Relaxed structures from a DFT study of SiH3N(CH3)2 adsorbed on Si-terminated hexagonal MoSi2(10-11)

They can include metastable forms and reference structures, such as a clean host or a free molecule. Learned potentials proposed many of the starting structures, and made any amorphous part.

A slab (C2H9Mo18NSi43), relaxed in rev-vdW-DF2 with the first 27 atoms held:
73
Lattice="10.3614 0 0 -1.1248 10.3002 0 0 0 25" pbc="T T F"
Si 4.466 0.665 6
Si 9.451 2.389 6.018
Si 7.545 4.098 6
Si 2.169 5.822 6.018
Si 0.262 7.532 6
Si 5.248 9.255 6.018
Si 1.502 1.751 6.596
Si 4.58 5.184 6.596
Si 7.659 8.617 6.596
Si 7.383 1.099 7.139
Mo 5.476 2.832 7.148
Si 0.1 4.532 7.139
Mo 8.555 6.265 7.148
Si 3.179 7.965 7.139
Mo 1.273 9.699 7.148
Mo 9.818 0.487 7.717
Mo 2.536 3.92 7.717
Mo 5.614 7.354 7.717
Si 3.408 1.566 8.296
Mo 8.417 3.292 8.287
Si 6.487 4.999 8.296
Mo 1.134 6.726 8.287
Si -0.796 8.433 8.296
Mo 4.213 10.159 8.287
Si 0.491 2.657 8.839
Si 3.57 6.09 8.839
Si 6.649 9.524 8.839
Si 1.389 0.372 9.373
Si 6.366 2.108 9.419
Si 4.466 3.803 9.375
Si 9.445 5.516 9.42
Si 7.549 7.237 9.381
Si 2.171 8.973 9.422
Si 8.771 1.472 10.073
Si 1.498 4.907 10.076
Si 4.565 8.332 10.06
Mo 2.35 2.556 10.483
Mo 5.422 5.982 10.479
Si 0.099 7.668 10.507
Si 4.273 0.838 10.575
Si 7.36 4.272 10.569
Mo 8.485 9.403 10.57
Mo 6.68 0.195 11.148
Mo 9.79 3.626 11.171
Mo 2.511 7.053 11.182
Mo 5.267 3.048 11.606
Mo 8.352 6.463 11.62
Mo 1.079 9.901 11.606
Si 0.337 1.266 11.848
Si 3.395 4.702 11.837
Si 6.435 8.116 11.786
Si 7.652 2.433 12.227
Si 0.409 5.803 12.222
Si 3.478 9.266 12.209
Si 8.642 0.225 12.737
Si -0.661 8.372 12.717
Si 3.241 1.732 12.818
Si 1.491 3.435 12.843
Si 6.296 5.149 12.814
Si 4.585 6.873 12.834
H 5.927 0.645 14.722
N 7.426 10.283 14.735
H 7.915 8.203 14.818
H 6.169 8.554 14.77
H 10.049 1.48 15.024
H -0.825 10.103 14.995
H 7.59 2.469 15.14
C 7.132 8.881 15.185
C 9.842 0.449 15.343
Si 7.192 1.06 15.371
H 7.1 8.848 16.286
H 9.771 0.398 16.441
H 7.2 0.745 16.832

A slab (C2H9Mo18NSi43), relaxed in rev-vdW-DF2 with the first 27 atoms held:
73
Lattice="10.3614 0 0 -1.1248 10.3002 0 0 0 25" pbc="T T F"
Si 4.466 0.665 6
Si 9.451 2.389 6.018
Si 7.545 4.098 6
Si 2.169 5.822 6.018
Si 0.262 7.532 6
Si 5.248 9.255 6.018
Si 1.502 1.751 6.596
Si 4.58 5.184 6.596
Si 7.659 8.617 6.596
Si 7.383 1.099 7.139
Mo 5.476 2.832 7.148
Si 0.1 4.532 7.139
Mo 8.555 6.265 7.148
Si 3.179 7.965 7.139
Mo 1.273 9.699 7.148
Mo 9.818 0.487 7.717
Mo 2.536 3.92 7.717
Mo 5.614 7.354 7.717
Si 3.408 1.566 8.296
Mo 8.417 3.292 8.287
Si 6.487 4.999 8.296
Mo 1.134 6.726 8.287
Si -0.796 8.433 8.296
Mo 4.213 10.159 8.287
Si 0.491 2.657 8.839
Si 3.57 6.09 8.839
Si 6.649 9.524 8.839
Si 1.395 0.377 9.372
Si 6.368 2.104 9.43
Si 4.47 3.806 9.376
Si 9.447 5.543 9.43
Si 7.548 7.236 9.367
Si 2.159 8.97 9.433
Si 8.776 1.469 10.085
Si 1.489 4.918 10.087
Si 4.57 8.347 10.09
Mo 2.349 2.563 10.479
Mo 5.427 5.993 10.476
Mo 8.514 9.407 10.454
Si 4.281 0.843 10.586
Si 7.356 4.277 10.582
Si 0.073 7.71 10.609
Mo 6.708 0.19 11.186
Mo 9.786 3.627 11.17
Mo 2.507 7.059 11.187
Mo 5.264 3.057 11.613
Mo 8.345 6.492 11.609
Mo 1.042 9.93 11.611
Si 3.398 4.71 11.833
Si 6.503 8.168 11.844
Si 0.254 1.232 11.892
Si 7.678 2.403 12.211
Si 0.374 5.835 12.232
Si 3.444 9.287 12.227
Si 3.23 1.744 12.818
Si 1.454 3.425 12.811
Si 6.32 5.164 12.817
Si 4.599 6.887 12.814
Si 9.32 8.694 12.846
Si 8.669 0.068 12.938
H 6.002 0.175 14.621
H 6.68 1.805 14.826
N 8.083 0.211 15.039
H 9.199 2.626 15.102
H 6.268 8.505 15.122
C 6.718 0.775 15.205
H 0.307 0.663 15.517
H 8.004 8.709 15.471
C 7.008 9.146 15.625
Si 9.347 1.297 15.749
H 6.426 0.763 16.268
H 6.781 9.186 16.704
H 9.043 1.375 17.211

A slab (C2H9Mo18NSi43), relaxed in rev-vdW-DF2 with the first 27 atoms held:
73
Lattice="10.3614 0 0 -1.1248 10.3002 0 0 0 25" pbc="T T F"
Si 4.466 0.665 6
Si 9.451 2.389 6.018
Si 7.545 4.098 6
Si 2.169 5.822 6.018
Si 0.262 7.532 6
Si 5.248 9.255 6.018
Si 1.502 1.751 6.596
Si 4.58 5.184 6.596
Si 7.659 8.617 6.596
Si 7.383 1.099 7.139
Mo 5.476 2.832 7.148
Si 0.1 4.532 7.139
Mo 8.555 6.265 7.148
Si 3.179 7.965 7.139
Mo 1.273 9.699 7.148
Mo 9.818 0.487 7.717
Mo 2.536 3.92 7.717
Mo 5.614 7.354 7.717
Si 3.408 1.566 8.296
Mo 8.417 3.292 8.287
Si 6.487 4.999 8.296
Mo 1.134 6.726 8.287
Si -0.796 8.433 8.296
Mo 4.213 10.159 8.287
Si 0.491 2.657 8.839
Si 3.57 6.09 8.839
Si 6.649 9.524 8.839
Si 1.391 0.373 9.376
Si 6.368 2.11 9.43
Si 4.469 3.803 9.367
Si 9.442 5.537 9.433
Si 7.553 7.244 9.372
Si 2.164 8.971 9.43
Si 8.772 1.485 10.087
Si 1.491 4.914 10.089
Si 4.572 8.336 10.085
Mo 2.348 2.559 10.476
Mo 5.435 5.974 10.454
Mo 8.506 9.43 10.479
Si 4.277 0.844 10.582
Si 7.356 4.277 10.609
Si 0.077 7.71 10.586
Mo 6.707 0.194 11.171
Mo 9.79 3.626 11.187
Mo 2.504 7.057 11.185
Mo 5.266 3.059 11.609
Mo 8.325 6.496 11.611
Mo 1.06 9.924 11.613
Si 0.319 1.277 11.833
Si 3.423 4.734 11.843
Si 6.412 8.099 11.891
Si 7.657 2.401 12.232
Si 0.364 5.854 12.226
Si 3.474 9.269 12.211
Si 3.24 1.731 12.817
Si 1.52 3.454 12.814
Si 6.24 5.261 12.846
Si 9.387 8.611 12.818
Si 7.612 10.292 12.811
Si 4.464 6.935 12.938
H 1.789 7.037 14.614
H 2.464 8.669 14.822
N 3.868 7.076 15.041
H 3.179 5.069 15.116
H 4.979 9.493 15.113
C 2.502 7.638 15.201
H 4.913 5.274 15.472
H 6.452 7.532 15.523
C 3.917 5.71 15.624
Si 5.129 8.162 15.756
H 2.205 7.625 16.263
H 3.685 5.746 16.702
H 4.823 8.236 17.218

A slab (C2H9Mo18NSi43), relaxed in rev-vdW-DF2 with the first 27 atoms held:
73
Lattice="10.3614 0 0 -1.1248 10.3002 0 0 0 25" pbc="T T F"
Si 4.466 0.665 6
Si 9.451 2.389 6.018
Si 7.545 4.098 6
Si 2.169 5.822 6.018
Si 0.262 7.532 6
Si 5.248 9.255 6.018
Si 1.502 1.751 6.596
Si 4.58 5.184 6.596
Si 7.659 8.617 6.596
Si 7.383 1.099 7.139
Mo 5.476 2.832 7.148
Si 0.1 4.532 7.139
Mo 8.555 6.265 7.148
Si 3.179 7.965 7.139
Mo 1.273 9.699 7.148
Mo 9.818 0.487 7.717
Mo 2.536 3.92 7.717
Mo 5.614 7.354 7.717
Si 3.408 1.566 8.296
Mo 8.417 3.292 8.287
Si 6.487 4.999 8.296
Mo 1.134 6.726 8.287
Si -0.796 8.433 8.296
Mo 4.213 10.159 8.287
Si 0.491 2.657 8.839
Si 3.57 6.09 8.839
Si 6.649 9.524 8.839
Si 1.391 0.373 9.376
Si 6.368 2.109 9.43
Si 4.469 3.803 9.367
Si 9.443 5.537 9.433
Si 7.553 7.244 9.372
Si 2.164 8.971 9.43
Si 8.772 1.484 10.087
Si 1.493 4.915 10.091
Si 4.574 8.335 10.084
Mo 2.348 2.56 10.476
Mo 5.436 5.972 10.451
Mo 8.506 9.429 10.48
Si 4.277 0.847 10.58
Si 7.357 4.276 10.605
Si 0.079 7.71 10.587
Mo 6.706 0.194 11.174
Mo 9.79 3.626 11.185
Mo 2.508 7.058 11.191
Mo 5.266 3.059 11.608
Mo 8.325 6.495 11.612
Mo 1.059 9.925 11.612
Si 0.318 1.279 11.835
Si 3.429 4.739 11.851
Si 6.409 8.095 11.894
Si 7.658 2.405 12.232
Si 0.366 5.853 12.228
Si 3.468 9.275 12.204
Si 3.239 1.733 12.817
Si 1.523 3.459 12.815
Si 6.238 5.26 12.838
Si 9.39 8.61 12.818
Si 7.615 10.292 12.811
Si 4.477 6.943 12.947
H 2.237 8.382 14.653
H 1.941 6.636 14.824
N 3.977 7.215 15.03
H 4.473 9.281 14.992
H 3.745 4.55 15.235
C 2.525 7.481 15.216
H 5.849 8.189 15.309
C 4.784 8.366 15.52
H 5.918 5.565 15.912
Si 4.44 5.683 15.893
H 2.294 7.63 16.284
H 4.638 8.509 16.604
H 3.931 5.888 17.285

A slab (C2H9Mo18NSi43), relaxed in rev-vdW-DF2 with the first 27 atoms held:
73
Lattice="10.3614 0 0 -1.1248 10.3002 0 0 0 25" pbc="T T F"
Si 4.466 0.665 6
Si 9.451 2.389 6.018
Si 7.545 4.098 6
Si 2.169 5.822 6.018
Si 0.262 7.532 6
Si 5.248 9.255 6.018
Si 1.502 1.751 6.596
Si 4.58 5.184 6.596
Si 7.659 8.617 6.596
Si 7.383 1.099 7.139
Mo 5.476 2.832 7.148
Si 0.1 4.532 7.139
Mo 8.555 6.265 7.148
Si 3.179 7.965 7.139
Mo 1.273 9.699 7.148
Mo 9.818 0.487 7.717
Mo 2.536 3.92 7.717
Mo 5.614 7.354 7.717
Si 3.408 1.566 8.296
Mo 8.417 3.292 8.287
Si 6.487 4.999 8.296
Mo 1.134 6.726 8.287
Si -0.796 8.433 8.296
Mo 4.213 10.159 8.287
Si 0.491 2.657 8.839
Si 3.57 6.09 8.839
Si 6.649 9.524 8.839
Si 1.39 0.37 9.367
Si 6.364 2.104 9.433
Si 4.474 3.81 9.373
Si 9.447 5.537 9.43
Si 7.548 7.24 9.375
Si 2.165 8.976 9.43
Si 8.776 1.482 10.091
Si 1.495 4.902 10.084
Si 4.569 8.351 10.087
Mo 2.357 2.539 10.451
Mo 5.427 5.995 10.48
Mo 8.506 9.427 10.476
Si 4.278 0.842 10.605
Si 7.362 4.276 10.587
Si 0.073 7.714 10.58
Mo 6.711 0.193 11.185
Mo 9.79 3.625 11.191
Mo 2.503 7.06 11.174
Mo 5.246 3.062 11.613
Mo 8.341 6.492 11.612
Mo 1.062 9.926 11.609
Si 6.476 8.146 11.835
Si 0.35 1.306 11.85
Si 3.33 4.662 11.894
Si 7.648 2.419 12.229
Si 0.389 5.842 12.204
Si 3.454 9.272 12.232
Si 8.805 0.026 12.815
Si 3.158 1.827 12.838
Si 6.311 5.177 12.818
Si 4.537 6.859 12.811
Si 9.396 8.6 12.818
Si 1.397 3.51 12.948
H 9.528 4.967 14.655
H 9.214 3.224 14.818
N 0.894 3.782 15.031
H 1.408 5.843 14.996
H 0.639 1.119 15.225
C 9.806 4.061 15.215
H 2.774 4.738 15.313
C 1.711 4.924 15.523
H 2.818 2.112 15.911
Si 1.341 2.243 15.89
H 9.574 4.208 16.283
H 1.565 5.067 16.607
H 0.83 2.447 17.281
